Relaxed crystal structures

Na5Ca2N (R-3m), relaxed in r2SCAN:
{"group": "R-3m", "cell": {"a": 3.641, "c": 65.987}, "sites": [["N", "3a", 0, 0, 0], ["Na", "3b", 0, 0, 0.5], ["Ca", "6c", 0, 0, 0.3521], ["Na", "6c", 0, 0, 0.2618], ["Na", "6c", 0, 0, 0.1191]]}

Sc2Mg5N (R-3m), relaxed in r2SCAN:
{"group": "R-3m", "cell": {"a": 3.226, "c": 54.126}, "sites": [["N", "3a", 0, 0, 0], ["Mg", "3b", 0, 0, 0.5], ["Sc", "6c", 0, 0, 0.3556], ["Mg", "6c", 0, 0, 0.2619], ["Mg", "6c", 0, 0, 0.1192]]}

Na5Sr2N (R-3m), relaxed in r2SCAN:
{"group": "R-3m", "cell": {"a": 3.819, "c": 66.895}, "sites": [["N", "3a", 0, 0, 0], ["Na", "3b", 0, 0, 0.5], ["Sr", "6c", 0, 0, 0.3538], ["Na", "6c", 0, 0, 0.2587], ["Na", "6c", 0, 0, 0.1212]]}

Na5Ca2N (R-3m), relaxed in r2SCAN:
{"group": "R-3m", "cell": {"a": 3.642, "c": 131.594}, "sites": [["Ca", "6c", 0, 0, 0.3481], ["N", "6c", 0, 0, 0.309], ["Ca", "6c", 0, 0, 0.0335], ["Na", "6c", 0, 0, 0.3936], ["Na", "6c", 0, 0, 0.2493], ["Na", "6c", 0, 0, 0.1077], ["Na", "6c", 0, 0, 0.4648], ["Na", "6c", 0, 0, 0.1784]]}
